Relaxed structures from a DFT study of an N vacancy near the interface of Si3N4 on the polar faces of Al0.25Ga0.75N

They can include metastable forms and reference structures, such as a clean host or a free molecule. Learned potentials proposed many of the starting structures, and made any amorphous part.

A periodic cell (Al20Ga55H21N145Si50, net moment 1 μB), relaxed in r2SCAN:
291
Lattice="11.4786 0 0 -0.4415 11.4701 0 -0.3003 -0.2072 23.7841" pbc="T T T"
H 7.412 10.362 0.059
N 0.047 6.595 0.521
N 9.112 4.38 0.596
N 5.869 5.115 0.75
N 3.294 5.72 0.724
N 6.955 2.004 0.794
N 3.783 2.685 0.823
N 2.127 8.881 0.829
N 4.283 11.092 0.781
N 0.773 3.524 0.868
N 8.268 7.377 0.892
N 10.523 9.679 0.875
N 1.608 0.408 0.998
N 10.112 1.22 1.015
N 5.225 8.075 0.997
N 7.466 10.441 1.063
Ga 8.733 2.443 1.298
Ga 7.746 5.557 1.294
Ga 1.806 7.022 1.275
Ga 10.115 7.847 1.326
Ga 6.527 0.296 1.436
Al 0.339 1.65 1.446
Ga 5.659 3.207 1.368
Ga 10.888 4.827 1.372
Al 0.802 10.176 1.434
Ga 3.329 0.872 1.471
Ga 2.56 4.034 1.488
Ga 3.884 9.373 1.526
Al 9.238 11 1.473
Ga 6.995 8.662 1.573
Al 4.804 6.369 1.679
N 8.727 2.534 3.339
N 5.627 3.324 3.347
N 10.934 4.821 3.293
N 7.772 5.543 3.279
N 1.772 7.06 3.279
N 10.096 7.811 3.288
N 0.849 10.044 3.345
N 6.514 0.2 3.392
N 3.482 0.951 3.409
N 0.395 1.755 3.368
N 2.575 4.088 3.4
N 3.883 9.325 3.446
N 9.203 10.875 3.372
N 4.774 6.342 3.494
N 6.928 8.603 3.479
Ga 10.078 1.244 3.915
Ga 9.153 4.295 3.945
Ga 1.679 0.424 3.956
Ga 6.967 2.015 3.958
Ga 3.892 2.749 4.001
Ga 0.787 3.518 3.987
Al 6.083 5.035 3.988
Al 3.013 5.817 4.018
Ga -0.038 6.577 3.952
Ga 8.313 7.313 3.954
Al 2.13 8.831 3.988
Ga 10.536 9.612 3.972
Ga 7.434 10.424 4.023
Al 5.207 8.111 4.073
Ga 4.337 11.152 4.06
N 1.692 0.436 5.924
N 10.087 1.222 5.903
N 6.96 1.947 5.93
N 3.878 2.746 5.94
N 0.773 3.544 5.936
N 9.241 4.308 5.904
N 6.1 5.031 5.868
N 2.982 5.83 5.899
N -0.025 6.545 5.914
N 8.326 7.342 5.9
N 5.185 8.126 5.934
N 2.158 8.82 5.893
N 10.536 9.626 5.915
N 7.402 10.444 5.966
N 4.356 11.119 6.007
Ga 8.752 2.491 6.503
Al 10.973 4.796 6.521
Ga 7.867 5.549 6.51
Ga 4.773 6.31 6.539
Al 1.704 7.083 6.518
Ga 10.106 7.848 6.529
Ga 6.982 8.63 6.525
Al 3.88 9.358 6.543
Ga 9.207 10.911 6.543
Al 6.533 0.204 6.561
Ga 3.444 0.954 6.583
Ga 0.37 1.724 6.554
Ga 5.656 3.248 6.553
Ga 2.555 4.031 6.56
Ga 0.827 10.122 6.564
N 10.989 4.78 8.418
N 7.819 5.542 8.441
N 1.717 7.079 8.396
N 3.916 9.318 8.428
N 6.529 0.202 8.458
N 3.422 0.991 8.542
N 0.416 1.691 8.531
N 8.752 2.491 8.454
N 5.623 3.274 8.507
N 2.609 3.991 8.509
N 4.823 6.301 8.491
N 10.101 7.887 8.472
N 6.948 8.608 8.463
N 0.847 10.173 8.532
N 9.21 10.9 8.499
Ga 9.196 4.299 9.024
Ga -0.048 6.587 9.037
Ga 8.314 7.342 9.027
Al 5.222 8.079 9.034
Ga 10.086 1.223 9.104
Ga 6.979 1.986 9.097
Al 3.897 2.742 9.125
Ga 0.835 3.502 9.142
Al 6.105 5.019 9.062
Ga 3.016 5.801 9.104
Ga 2.151 8.84 9.12
Ga 7.427 10.397 9.09
Ga 4.305 11.123 9.087
Al 1.714 0.442 9.168
Ga 10.555 9.674 9.186
N 9.196 4.301 10.945
N 8.346 7.362 10.933
N 5.218 8.075 10.915
N 10.074 1.281 11.049
N 3.908 2.749 11.021
N 6.132 4.985 10.952
N 2.968 5.829 11.049
N -0.02 6.627 10.955
N 7.432 10.399 11.05
N 4.266 11.036 11.026
N 1.687 0.44 11.086
N 7.042 1.966 11.067
N 0.825 3.483 11.145
N 2.185 8.78 11.073
N 10.561 9.735 11.204
Ga 10.966 4.851 11.526
Ga 6.47 0.154 11.606
Al 8.792 2.565 11.562
Ga 5.677 3.213 11.634
Ga 7.865 5.602 11.59
Ga 4.79 6.265 11.552
Ga 10.098 7.887 11.61
Ga 6.99 8.585 11.562
Al 3.93 9.251 11.602
Ga 3.47 0.95 11.732
Al 0.356 1.69 11.65
Al 1.665 7.053 11.676
Ga 9.136 11.009 11.749
Ga 2.617 4.045 11.794
Ga 0.952 10.102 11.839
H 0.245 1.494 13.231
H 3.667 1.106 13.297
N 6.128 0.026 13.448
N 8.955 2.931 13.362
N 5.039 6.114 13.442
N 10.794 5.186 13.45
N 8.076 5.743 13.51
N 9.985 7.801 13.502
N 6.997 8.283 13.451
N 4.081 8.678 13.534
N 1.385 7.133 13.552
N 3.009 4.272 13.666
N 1.647 9.82 13.739
N 9.046 -0.027 13.781
N 5.625 3.142 13.751
H 6.603 3.402 13.928
H 0.002 4.531 13.855
Si 9.157 4.54 13.937
H 4.265 9.615 13.931
Si 8.392 7.392 14.014
Si 5.505 7.624 14.033
Si -0.226 6.826 14.121
H 0.539 2.667 14.245
Si 4.608 4.667 14.208
Si 2.402 8.325 14.282
H 9.372 10.951 14.31
Si 5.7 1.366 14.485
Si 8.897 1.698 14.528
Si 6.997 11.167 14.501
N 0.628 3.394 14.968
Si 0.983 10.585 15.034
Si 2.23 3.927 15.131
N 7.34 1.378 15.168
N 1.633 0.785 15.341
N 10.74 10.621 15.365
N 9.238 4.259 15.602
N 10.198 1.813 15.669
N 5.683 7.674 15.742
N 8.436 7.799 15.725
N 4.724 0.531 15.791
N 3.428 2.803 15.773
N 6.625 10.186 15.828
N 4.775 4.892 15.939
N -0.416 6.748 15.871
Si -0.017 0.761 16.011
Si 10.693 3.435 15.981
N 2.82 8.041 15.962
Si 3.092 1.218 16.144
H 9.057 5.032 16.231
N 2 5.269 16.268
Si 7.033 8.574 16.312
Si 4.366 7.985 16.713
N 1.271 9.944 16.657
Si 4.661 3.411 16.846
Si 9.737 7.472 16.783
Si 5.293 10.904 16.809
H 6.542 2.113 17.02
Si 3.503 5.455 17.033
Si 0.526 5.771 16.993
Si -0.388 10.099 16.991
N 4.217 9.621 17.35
N -0.311 4.218 17.405
Si 2.497 9.165 17.431
N 5.8 2.448 17.634
N -0.074 0.218 17.687
N 10.247 8.877 17.721
N 2.642 1.399 17.789
H 6.764 5.733 17.828
H 8.953 2.162 17.912
N 4.009 6.794 17.93
N 9.293 6.314 17.989
N 7.044 8.739 18.024
N 6.804 0.147 18.082
N 3.632 4.083 18.091
H 2.05 0.684 18.187
N 0.517 6.792 18.415
N 9.74 2.171 18.556
Si 7.333 10.358 18.736
Si 2.84 2.76 18.812
Si 10.161 3.862 18.798
Si 7.855 5.732 18.814
Si 10.397 0.663 18.976
Si 5.829 1.353 19.102
Si 10.505 6.46 19.223
N 2.061 8.886 19.171
N 8.974 10.689 19.235
N 8.503 4.236 19.324
Si 10.086 9.297 19.427
Si 6.496 8.08 19.588
Si 4.105 6.425 19.654
N 4.987 -0.113 19.848
Si 1.468 7.343 19.778
N 4.111 2.272 19.874
N 1.522 3.098 19.858
N 11.008 4.925 19.895
N 5.113 5.061 19.948
N 2.449 5.974 20.108
N 9.843 7.774 20.128
N 4.855 7.977 20.125
N 7.436 6.768 20.168
N 6.672 9.714 20.193
N 2.17 0.368 20.326
N 6.45 2.524 20.41
N -0.058 9.933 20.402
Si 1.701 10.106 20.424
Si 1.19 4.698 20.477
N 10.97 1.092 20.599
Si 8.015 3.173 20.641
Si 3.812 0.748 20.651
Si 5.027 3.517 20.683
Si 4.785 9.734 20.675
Si 1.119 1.639 20.805
H -0.456 10.725 20.911
Si 8.674 7.338 21.321
N 0.62 7.399 21.424
H 0.053 8.245 21.428
Si 9.534 1.611 21.509
N 3.104 9.881 21.549
Si 7.279 10.064 21.789
N 8.45 0.223 21.999
N 4.175 3.705 22.244
N 0.816 4.813 22.2
N 9.537 5.989 22.18
N 8.186 8.689 22.203
N 4.088 0.948 22.326
N 5.527 10.133 22.281
N 1.596 2.191 22.381
N 10.253 2.978 22.417
H 4.563 6.281 22.433
H 7.692 0.742 22.463
Si -0.187 6.206 22.486
Si 9.012 4.287 22.573
Si 4.041 10.817 22.815
Si 3.298 2.323 22.891
Si 0.401 3.3 22.924
Si 4.301 5.086 23.257
H 1.912 8.728 23.593
H 10.125 9.517 23.638
H 7.925 7.421 23.676
H 4.95 7.871 23.759

A periodic cell (Al20Ga55H21N145Si50, charge +1, net moment 2 μB), relaxed in r2SCAN:
291
Lattice="11.4786 0 0 -0.4415 11.4701 0 -0.3003 -0.2072 23.7841" pbc="T T T"
H 7.369 10.326 0.049
N 0.045 6.59 0.51
N 9.107 4.366 0.564
N 5.874 5.11 0.744
N 3.297 5.713 0.716
N 6.961 1.992 0.774
N 3.793 2.679 0.823
N 2.13 8.875 0.823
N 4.286 11.084 0.778
N 10.117 1.209 0.933
N 0.776 3.519 0.862
N 8.272 7.37 0.887
N 10.528 9.672 0.865
N 1.611 0.402 0.978
N 5.229 8.069 0.993
N 7.467 10.433 1.047
Ga 8.735 2.425 1.302
Ga 7.746 5.552 1.291
Ga 1.809 7.019 1.276
Ga 10.115 7.846 1.331
Ga 6.527 0.289 1.439
Al 0.339 1.637 1.436
Ga 5.67 3.199 1.37
Ga 10.894 4.826 1.367
Al 0.807 10.171 1.429
Ga 3.328 0.865 1.472
Ga 2.571 4.029 1.491
Ga 3.886 9.364 1.526
Al 9.241 10.993 1.456
Ga 6.997 8.653 1.578
Al 4.807 6.364 1.679
N 8.734 2.522 3.324
N 5.633 3.317 3.342
N 10.931 4.817 3.28
N 7.775 5.535 3.269
N 1.771 7.055 3.272
N 10.097 7.809 3.284
N 0.849 10.043 3.337
N 6.514 0.196 3.387
N 3.479 0.947 3.404
N 0.385 1.747 3.351
N 2.575 4.082 3.397
N 3.884 9.321 3.442
N 9.204 10.88 3.352
N 4.775 6.337 3.49
N 6.931 8.599 3.478
Ga 10.079 1.237 3.934
Ga 9.154 4.287 3.942
Ga 1.677 0.42 3.957
Ga 6.97 2.008 3.96
Ga 3.895 2.744 4.001
Ga 0.785 3.51 3.982
Al 6.085 5.03 3.987
Al 3.013 5.813 4.018
Ga -0.038 6.574 3.951
Ga 8.314 7.307 3.955
Al 2.13 8.829 3.987
Ga 10.536 9.613 3.967
Ga 7.437 10.422 4.021
Al 5.207 8.106 4.074
Ga 4.336 11.147 4.061
N 1.69 0.436 5.92
N 10.086 1.219 5.906
N 6.962 1.945 5.926
N 3.879 2.744 5.937
N 0.771 3.54 5.928
N 9.24 4.303 5.896
N 6.1 5.029 5.865
N 2.981 5.829 5.896
N -0.026 6.542 5.908
N 8.326 7.338 5.897
N 5.184 8.124 5.933
N 2.157 8.819 5.889
N 10.534 9.626 5.909
N 7.403 10.443 5.96
N 4.356 11.118 6.004
Ga 8.751 2.491 6.508
Al 10.972 4.793 6.519
Ga 7.867 5.547 6.51
Ga 4.772 6.308 6.538
Al 1.703 7.082 6.517
Ga 10.105 7.847 6.527
Ga 6.981 8.628 6.524
Al 3.878 9.356 6.543
Ga 9.206 10.908 6.547
Al 6.533 0.202 6.56
Ga 3.444 0.952 6.582
Ga 0.371 1.723 6.558
Ga 5.656 3.247 6.553
Ga 2.554 4.03 6.557
Ga 0.826 10.121 6.563
N 10.987 4.78 8.416
N 7.819 5.542 8.439
N 1.715 7.081 8.394
N 3.913 9.319 8.427
N 6.527 0.203 8.456
N 3.42 0.992 8.54
N 0.415 1.692 8.531
N 8.751 2.492 8.455
N 5.622 3.273 8.505
N 2.606 3.992 8.505
N 4.821 6.302 8.489
N 10.1 7.888 8.469
N 6.946 8.609 8.461
N 0.845 10.175 8.531
N 9.209 10.901 8.5
Ga 9.194 4.299 9.026
Ga -0.049 6.588 9.035
Ga 8.313 7.344 9.024
Al 5.22 8.08 9.033
Ga 10.085 1.224 9.105
Ga 6.977 1.986 9.097
Al 3.894 2.743 9.122
Ga 0.834 3.504 9.141
Al 6.103 5.019 9.06
Ga 3.014 5.802 9.101
Ga 2.148 8.842 9.12
Ga 7.426 10.397 9.089
Ga 4.303 11.124 9.084
Al 1.713 0.443 9.17
Ga 10.553 9.675 9.184
N 9.193 4.303 10.947
N 8.344 7.367 10.931
N 5.215 8.078 10.915
N 3.905 2.752 11.019
N 6.129 4.988 10.95
N 2.965 5.831 11.048
N -0.022 6.631 10.954
N 7.43 10.401 11.049
N 4.263 11.039 11.024
N 1.685 0.445 11.091
N 10.072 1.284 11.052
N 7.04 1.968 11.069
N 0.821 3.486 11.144
N 2.181 8.785 11.076
N 10.559 9.738 11.204
Ga 10.963 4.855 11.521
Ga 4.786 6.268 11.547
Ga 6.467 0.156 11.6
Al 8.789 2.567 11.566
Ga 5.674 3.216 11.628
Ga 7.861 5.606 11.584
Ga 10.096 7.891 11.607
Ga 6.987 8.588 11.56
Al 3.927 9.255 11.599
Ga 3.47 0.954 11.729
Al 0.353 1.695 11.652
Al 1.663 7.057 11.675
Ga 9.135 11.012 11.744
Ga 2.612 4.048 11.789
Ga 0.947 10.106 11.839
H 0.236 1.506 13.236
H 3.683 1.114 13.299
N 6.122 0.022 13.442
N 8.953 2.936 13.369
N 10.79 5.193 13.447
N 5.03 6.117 13.44
N 8.07 5.752 13.505
N 9.984 7.808 13.503
N 6.991 8.29 13.452
N 4.072 8.684 13.538
N 1.385 7.137 13.553
N 5.615 3.144 13.749
N 3 4.269 13.668
N 9.041 -0.017 13.787
H -0.003 4.536 13.848
N 1.63 9.828 13.754
H 6.593 3.404 13.93
Si 9.151 4.551 13.93
H 4.261 9.623 13.929
Si 8.389 7.399 14.008
Si 5.498 7.627 14.029
Si -0.226 6.83 14.116
H 0.52 2.674 14.242
Si 4.601 4.669 14.202
Si 2.394 8.334 14.283
H 9.362 10.958 14.315
Si 5.685 1.365 14.469
Si 8.881 1.704 14.535
Si 6.99 11.17 14.494
N 0.614 3.395 14.974
Si 0.969 10.599 15.046
Si 2.219 3.926 15.13
N 7.322 1.38 15.166
N 1.617 0.8 15.35
N 10.727 10.642 15.395
N 9.229 4.284 15.599
N 10.165 1.825 15.709
N 5.678 7.674 15.742
N 8.439 7.81 15.722
N 4.715 0.53 15.786
N 3.416 2.806 15.783
N 6.62 10.188 15.823
N 4.77 4.893 15.936
N -0.414 6.75 15.872
Si -0.03 0.786 16.023
Si 10.673 3.447 15.973
N 2.808 8.052 15.97
Si 3.087 1.216 16.143
H 9.055 5.064 16.219
N 1.992 5.262 16.277
Si 7.03 8.577 16.302
Si 4.362 7.987 16.712
N 1.27 9.978 16.682
Si 4.662 3.412 16.838
Si 9.747 7.494 16.774
Si 5.289 10.903 16.796
H 6.537 2.109 16.998
Si 3.5 5.455 17.03
Si 0.521 5.77 16.993
Si -0.389 10.13 17.016
N -0.329 4.197 17.415
Si 2.496 9.172 17.428
N 4.219 9.622 17.354
N 5.804 2.447 17.624
N -0.094 0.259 17.714
N 10.256 8.892 17.733
N 2.654 1.389 17.795
H 6.757 5.788 17.799
N 4.008 6.792 17.929
N 9.303 6.339 17.983
N 7.05 8.741 18.019
N 6.815 0.148 18.072
H 8.9 2.15 18.056
N 3.635 4.081 18.091
H 2.071 0.67 18.197
N 0.52 6.787 18.419
N 9.657 2.164 18.742
Si 7.337 10.356 18.728
Si 2.846 2.753 18.808
Si 10.159 3.878 18.81
Si 7.853 5.782 18.777
Si 10.394 0.641 19.031
Si 5.832 1.344 19.076
Si 10.509 6.467 19.222
N 2.068 8.88 19.173
N 8.487 4.277 19.281
N 8.975 10.678 19.272
Si 10.095 9.29 19.438
Si 4.113 6.417 19.649
Si 6.491 8.088 19.578
N 4.999 -0.112 19.841
Si 1.477 7.337 19.776
N 4.125 2.272 19.872
N 1.522 3.087 19.857
N 11.003 4.928 19.902
N 5.122 5.054 19.938
N 2.453 5.964 20.106
N 9.849 7.77 20.137
N 4.857 7.976 20.122
N 7.435 6.778 20.16
N 6.669 9.721 20.186
N 2.187 0.361 20.326
N 6.475 2.515 20.396
N -0.042 9.919 20.409
Si 1.717 10.097 20.424
Si 1.196 4.694 20.47
Si 3.829 0.747 20.65
Si 7.985 3.249 20.58
N 10.999 1.05 20.657
Si 5.026 3.521 20.68
Si 4.784 9.732 20.669
Si 1.153 1.632 20.814
H -0.44 10.683 20.956
Si 8.671 7.34 21.314
N 0.626 7.389 21.425
H 0.069 8.242 21.434
N 3.118 9.88 21.547
Si 9.645 1.522 21.645
Si 7.265 10.053 21.779
N 8.45 0.263 21.992
N 4.189 3.701 22.241
N 0.817 4.807 22.193
N 9.529 5.968 22.166
N 8.193 8.7 22.194
N 4.108 0.946 22.322
N 5.537 10.138 22.276
N 1.62 2.189 22.384
N 10.27 2.97 22.404
H 4.567 6.277 22.427
H 7.738 0.763 22.546
Si -0.18 6.202 22.486
Si 9.044 4.277 22.57
Si 4.049 10.815 22.819
Si 3.323 2.318 22.897
Si 0.436 3.301 22.928
Si 4.306 5.085 23.257
H 1.917 8.72 23.587
H 10.137 9.503 23.628
H 7.924 7.41 23.673
H 4.952 7.862 23.755

A periodic cell (Al20Ga55H21N145Si50, charge -2, net moment 1 μB), relaxed in r2SCAN:
291
Lattice="11.4786 0 0 -0.4415 11.4701 0 -0.3003 -0.2072 23.7841" pbc="T T T"
H 7.274 10.304 0.019
N 10.239 1.16 0.482
N 0.043 6.617 0.525
N 9.188 4.339 0.554
N 7.012 1.966 0.742
N 6.079 5.036 0.672
N 3.868 2.718 0.816
N 2.132 8.891 0.825
N 10.577 9.665 0.813
N 4.311 11.081 0.769
N 1.658 0.408 0.943
N 0.817 3.515 0.866
N 3.113 5.808 0.943
N 8.316 7.358 0.888
N 5.251 8.049 0.894
N 7.479 10.412 1.002
Ga 8.765 2.469 1.214
Ga 5.723 3.209 1.334
Ga 7.847 5.533 1.322
Ga 10.148 7.838 1.317
Al 9.264 10.949 1.309
Ga 6.545 0.275 1.408
Ga 3.381 0.903 1.421
Al 0.43 1.671 1.356
Ga 10.953 4.845 1.357
Al 4.784 6.267 1.412
Ga 1.793 7.04 1.357
Al 0.851 10.18 1.401
Ga 2.623 4.096 1.464
Ga 6.999 8.615 1.526
Ga 3.907 9.329 1.478
N 8.797 2.502 3.229
N 9.236 10.925 3.224
N 0.369 1.745 3.268
N 5.677 3.318 3.315
N 10.966 4.831 3.279
N 7.834 5.53 3.286
N 4.836 6.326 3.348
N 10.109 7.832 3.277
N 0.868 10.067 3.313
N 6.534 0.201 3.356
N 3.501 0.953 3.372
N 2.594 4.053 3.407
N 1.741 7.105 3.358
N 6.952 8.604 3.435
N 3.901 9.315 3.406
Ga 1.695 0.438 3.907
Ga 10.102 1.234 3.925
Ga 7.005 2.011 3.909
Ga 0.812 3.514 3.947
Ga 9.201 4.279 3.916
Al 6.105 5.05 3.929
Al 3.055 5.827 3.906
Ga 8.334 7.318 3.937
Ga 10.552 9.636 3.918
Ga 3.924 2.751 3.97
Ga -0.03 6.593 3.966
Al 5.221 8.072 3.994
Al 2.142 8.847 3.981
Ga 7.462 10.426 3.954
Ga 4.351 11.139 4.017
N 6.112 5.038 5.827
N 3.002 5.842 5.836
N 1.698 0.454 5.882
N 10.098 1.22 5.882
N 6.986 1.951 5.888
N 3.902 2.747 5.917
N 0.777 3.54 5.907
N 9.252 4.295 5.878
N -0.028 6.548 5.924
N 8.333 7.348 5.884
N 5.191 8.125 5.877
N 2.166 8.845 5.885
N 10.537 9.642 5.872
N 7.421 10.45 5.91
N 4.371 11.122 5.973
Al 6.547 0.208 6.518
Ga 0.385 1.732 6.543
Ga 8.761 2.494 6.494
Ga 5.674 3.257 6.518
Ga 2.571 4.047 6.506
Al 10.98 4.795 6.505
Ga 7.875 5.55 6.479
Ga 4.779 6.313 6.497
Al 1.72 7.088 6.476
Ga 10.109 7.861 6.511
Ga 6.979 8.635 6.485
Al 3.893 9.361 6.51
Ga 0.831 10.139 6.537
Ga 9.211 10.91 6.531
Ga 3.456 0.96 6.55
N 6.529 0.214 8.425
N 8.75 2.499 8.443
N 10.984 4.786 8.405
N 7.817 5.548 8.421
N 1.717 7.091 8.369
N 6.938 8.622 8.435
N 3.915 9.326 8.403
N 3.417 1 8.518
N 0.411 1.697 8.519
N 5.623 3.284 8.482
N 2.605 4.004 8.474
N 4.821 6.312 8.463
N 10.096 7.902 8.457
N 0.84 10.188 8.513
N 9.204 10.91 8.487
Ga 9.191 4.307 9.018
Al 6.099 5.031 9.041
Ga -0.05 6.598 9.016
Ga 8.306 7.355 9.004
Al 5.216 8.088 9.015
Ga 10.08 1.232 9.1
Ga 6.974 1.996 9.082
Al 3.891 2.755 9.095
Ga 0.833 3.514 9.121
Ga 3.012 5.812 9.078
Ga 2.144 8.853 9.101
Ga 7.419 10.406 9.077
Ga 4.303 11.133 9.058
Al 1.71 0.451 9.156
Ga 10.551 9.684 9.179
N 9.18 4.311 10.944
N 6.113 5.003 10.936
N -0.037 6.638 10.943
N 8.327 7.377 10.917
N 5.197 8.089 10.902
N 10.056 1.294 11.049
N 3.889 2.766 10.996
N 2.946 5.844 11.03
N 7.413 10.413 11.044
N 4.25 11.05 11.002
N 1.67 0.455 11.076
N 7.026 1.983 11.059
N 0.805 3.495 11.126
N 2.164 8.803 11.071
N 10.544 9.749 11.203
Ga 10.951 4.864 11.525
Ga 4.767 6.277 11.542
Ga 6.449 0.171 11.596
Al 0.34 1.705 11.644
Al 8.775 2.577 11.574
Ga 5.655 3.232 11.626
Ga 7.846 5.617 11.578
Ga 10.079 7.9 11.603
Ga 6.969 8.596 11.555
Al 3.911 9.268 11.591
Ga 3.454 0.968 11.706
Al 1.645 7.071 11.673
Ga 2.588 4.059 11.777
Ga 9.119 11.021 11.756
Ga 0.924 10.121 11.857
H 0.23 1.522 13.225
H 3.649 1.117 13.278
N 6.078 0.042 13.432
N 8.935 2.944 13.38
N 4.981 6.127 13.439
N 6.953 8.284 13.443
N 10.768 5.2 13.454
N 8.046 5.762 13.499
N 1.348 7.166 13.546
N 9.952 7.814 13.499
N 4.03 8.708 13.533
N 5.557 3.163 13.729
N 2.922 4.296 13.654
N 9 0.007 13.812
N 1.548 9.85 13.796
H 6.529 3.428 13.934
H -0.041 4.536 13.879
Si 9.127 4.562 13.939
H 4.228 9.641 13.933
Si 8.357 7.41 14.015
Si 5.456 7.635 14.035
Si -0.257 6.841 14.13
Si 4.525 4.68 14.205
H 0.424 2.655 14.309
Si 2.347 8.363 14.296
H 9.304 10.979 14.359
Si 5.613 1.377 14.474
Si 6.939 11.201 14.499
Si 8.834 1.726 14.568
N 0.531 3.395 15.016
Si 2.151 3.916 15.126
Si 0.872 10.606 15.102
N 7.258 1.408 15.156
N 1.52 0.804 15.387
N 10.641 10.66 15.505
N 9.176 4.306 15.607
N 3.37 2.76 15.693
N 5.644 7.684 15.744
N 8.406 7.834 15.724
N 4.662 0.509 15.784
N 10.089 1.836 15.769
N 6.572 10.2 15.807
N 4.677 4.881 15.93
N -0.464 6.762 15.88
Si 10.594 3.456 16.048
N 2.767 8.08 15.966
Si -0.109 0.806 16.137
Si 3.021 1.202 16.14
H 8.976 5.076 16.233
N 1.907 5.277 16.24
Si 6.994 8.6 16.309
Si 4.316 7.966 16.721
N 1.22 9.991 16.733
Si 4.548 3.389 16.828
Si 9.712 7.522 16.794
Si 5.256 10.905 16.811
H 6.488 2.163 16.985
Si 3.403 5.426 17.048
Si 0.454 5.756 17.014
Si -0.431 10.169 17.122
Si 2.469 9.178 17.446
N 4.195 9.614 17.355
N 11.047 4.201 17.493
N 5.731 2.453 17.606
N -0.161 0.296 17.845
N 2.594 1.358 17.787
H 6.735 5.901 17.802
N 10.214 8.904 17.778
N 3.943 6.774 17.92
N 3.461 4.019 18.007
N 9.276 6.369 17.995
N 7.038 8.782 18.017
N 6.813 0.162 18.066
H 2.008 0.635 18.177
N 0.501 6.795 18.419
H 8.683 2.15 18.733
Si 2.765 2.726 18.801
Si 7.815 5.855 18.802
Si 7.339 10.383 18.75
N 9.661 2.196 19.005
Si 10.056 3.884 18.963
Si 5.844 1.37 19.08
Si 10.494 6.477 19.234
N 2.074 8.87 19.18
Si 10.374 0.666 19.271
N 8.391 4.394 19.438
N 8.967 10.676 19.364
Si 10.09 9.29 19.492
Si 6.471 8.125 19.584
Si 4.143 6.364 19.657
N 4.999 -0.106 19.839
N 4.087 2.269 19.825
Si 1.486 7.32 19.78
N 1.448 3.044 19.882
N 10.983 4.964 19.946
N 5.156 5.081 19.95
N 2.442 5.934 20.088
N 4.836 7.999 20.087
N 7.441 6.867 20.171
N 9.869 7.767 20.172
N 6.661 9.747 20.197
N 2.199 0.351 20.356
N 6.486 2.521 20.373
N -0.02 9.897 20.421
Si 1.734 10.086 20.438
Si 5.022 3.543 20.549
Si 1.182 4.686 20.479
Si 3.84 0.771 20.646
Si 4.782 9.737 20.668
Si 1.172 1.603 20.915
Si 7.549 3.779 20.893
H -0.387 10.711 20.933
N 11.046 0.9 20.964
Si 8.677 7.357 21.334
N 0.655 7.404 21.437
H 0.103 8.259 21.435
N 3.128 9.871 21.56
Si 7.281 10.08 21.786
N 8.435 0.258 22.037
N 4.409 3.695 22.187
N 0.824 4.836 22.201
N 9.546 5.975 22.188
N 8.228 8.735 22.206
N 4.128 0.96 22.321
N 5.544 10.139 22.279
Si 9.924 1.181 22.392
N 1.736 2.262 22.41
N 10.351 2.928 22.411
H 5.358 6.265 22.377
H 7.664 0.793 22.458
Si 9.145 4.222 22.534
Si -0.165 6.227 22.495
Si 5.672 4.832 22.63
Si 4.059 10.831 22.804
Si 3.466 2.428 22.875
Si 0.501 3.335 22.929
H 1.908 8.668 23.586
H 10.215 9.437 23.573
H 7.967 7.354 23.667
H 4.983 7.902 23.657
